Relaxed point defects in YSc3O6 (Ia-3)

Each is one defect in a periodic cell, named by the atoms that it adds and removes. Nearby atoms may have rearranged, and its site needn't be the most stable one. Unless it was free, the lattice is the bulk crystal's, which may come from another functional.

Fe in place of one Sc atom (FeO96Sc47Y16, charge +2, atomic moments summing to 2.9 μB), relaxed in r2SCAN:
160
Lattice="-10.0318 -10.0318 0 -10.0318 0 -10.0318 0 -10.0318 -10.0318" pbc="T T T"
Y -20.027 -20.021 -20.048
O -11.434 -11.352 -19.033
O -14.014 -13.564 -18.742
O -16.377 -16.138 -18.588
Sc -12.842 -15.04 -17.555
Sc -12.216 -10.032 -17.556
Sc -15.046 -12.541 -17.252
Sc -10.038 -7.5 -17.273
O -8.551 -9.128 -16.641
O -16.104 -18.739 -16.484
O -16.364 -14.044 -16.542
O -13.711 -11.057 -16.538
O -11.046 -11.525 -16.37
O -14.077 -16.581 -16.346
O -18.588 -16.434 -16.089
O -13.556 -13.736 -16.069
O -11.434 -8.711 -16.078
Sc -17.556 -12.851 -15.05
Y -9.996 -10.074 -15.062
Y -15.041 -10.035 -15.055
Sc -12.544 -17.273 -15.041
Y -15.04 -15.033 -15.031
Sc -12.538 -12.234 -15.045
Sc -7.504 -7.847 -15.035
Y -10.02 -5.029 -15.042
O -13.591 -18.772 -14.045
O -16.535 -16.382 -14.046
O -11.517 -13.726 -14.02
O -8.524 -11.365 -14.01
O -13.549 -8.71 -14.034
O -8.999 -8.542 -13.778
O -11.066 -16.55 -13.726
O -16.074 -13.563 -13.716
O -14.013 -11.515 -13.718
O -11.056 -6.506 -13.729
O -13.728 -16.086 -13.557
O -18.741 -14.03 -13.56
O -8.711 -14.03 -13.572
O -11.331 -11.042 -13.578
O -6.34 -9.013 -13.595
Sc -15.043 -17.565 -12.848
Sc -10.036 -12.541 -12.837
Sc -17.249 -15.048 -12.54
Sc -12.239 -15.048 -12.54
Sc -12.837 -10.021 -12.548
Sc -7.824 -10.038 -12.526
Sc -2.805 -10.043 -12.533
Sc -12.233 -5.016 -12.54
Sc -10.036 -17.555 -12.243
Sc -15.043 -12.531 -12.232
Sc -5.015 -12.547 -12.222
Sc -10.03 -7.523 -12.243
O -11.331 -19.053 -11.501
O -8.711 -16.066 -11.508
O -13.729 -14.01 -11.524
O -16.372 -11.05 -11.485
O -6.33 -11.049 -11.519
O -11.352 -9.003 -11.518
O -8.709 -6.034 -11.52
O -11.065 -13.546 -11.354
O -9.006 -11.514 -11.352
O -14.028 -8.529 -11.352
O -3.981 -8.549 -11.362
O -6.042 -6.501 -11.364
O -11.056 -3.526 -11.351
O -19.031 -11.521 -11.302
O -11.517 -16.369 -11.06
O -6.497 -13.731 -11.058
O -8.545 -8.703 -11.074
O -11.506 -6.331 -11.051
O -16.536 -13.714 -11.034
O -3.517 -11.354 -11.046
O -13.59 -11.324 -11.035
Sc -7.574 -17.222 -10.051
Y -15.041 -15.063 -10.049
Y -10.05 -15.026 -10.037
Sc -12.544 -12.823 -10.039
Sc -17.536 -12.217 -10.044
Sc -7.523 -12.234 -10.026
Y -15.055 -9.992 -10.048
Y -10.026 -10.026 -10.027
Y -5.01 -10.029 -10.025
Sc -12.525 -7.821 -10.038
Sc -2.506 -7.83 -10.035
Sc -7.525 -7.213 -10.031
Y -15.047 -5.019 -10.028
Y -10.02 -5.002 -10.038
Sc -12.527 -2.807 -10.031
O -8.542 -13.733 -9.007
O -11.522 -11.342 -9.011
O -6.499 -8.702 -9.011
O -13.565 -6.341 -8.991
O -3.524 -6.328 -9.012
O -8.556 -3.63 -8.991
O -16.747 -8.842 -8.886
O -9.027 -16.517 -8.722
O -14.076 -13.515 -8.734
O -6.034 -11.518 -8.711
O -11.065 -8.545 -8.706
O -1.014 -8.538 -8.71
O -9.005 -6.48 -8.707
O -11.38 -14.008 -8.556
O -16.104 -11.356 -8.596
O -13.752 -9 -8.553
O -8.709 -11.059 -8.544
O -3.68 -9.007 -8.543
O -6.332 -6.019 -8.538
O -11.341 -3.991 -8.525
O -8.55 -0.905 -8.439
Sc -10.033 -12.54 -7.829
Sc -15.011 -7.508 -7.822
Sc -5.014 -7.523 -7.828
Sc -10.038 -2.532 -7.806
Sc -7.829 -15.053 -7.527
Fe -17.219 -10.032 -7.524
Sc -12.24 -10.032 -7.524
Sc -7.214 -10.032 -7.524
Sc -7.829 -5.011 -7.522
Sc -2.811 -5.024 -7.525
Sc -10.032 -7.524 -7.219
Sc -4.979 -2.524 -7.227
O -13.752 -11.063 -6.496
O -8.709 -9.005 -6.505
O -11.38 -6.055 -6.493
O -1.31 -6.04 -6.524
O -6.345 -3.925 -6.491
O -9.006 -13.584 -6.341
O -11.065 -11.519 -6.343
O -6.034 -8.546 -6.337
O -3.982 -6.5 -6.338
O -9.027 -3.548 -6.326
O -6.715 -1.19 -6.162
O -3.533 -3.692 -6.057
O -6.498 -11.361 -6.037
O -11.522 -8.721 -6.037
O -8.542 -6.331 -6.041
Sc -12.525 -12.243 -5.01
Y -10.026 -10.038 -5.021
Sc -7.522 -7.83 -5.022
Sc -2.496 -7.225 -5.017
Y -10.05 -5.038 -5.011
Y -5.016 -5.013 -5.02
Sc -7.573 -2.842 -4.998
Y -5.024 -0.041 -5
O -8.545 -11.362 -3.975
O -6.497 -6.332 -3.99
O -1.474 -3.7 -3.997
O -9.006 -8.55 -3.696
O -6.048 -3.508 -3.709
O -3.997 -1.503 -3.696
O -11.352 -11.06 -3.53
O -6.329 -9.015 -3.529
O -3.692 -6.033 -3.541
Sc -10.03 -12.541 -2.806
Sc -5.015 -7.517 -2.826
Sc -7.824 -10.027 -2.522
Sc -7.214 -5.016 -2.508
O -3.692 -3.999 -1.477
O -6.047 -6.524 -1.308
O -8.524 -8.699 -1.038
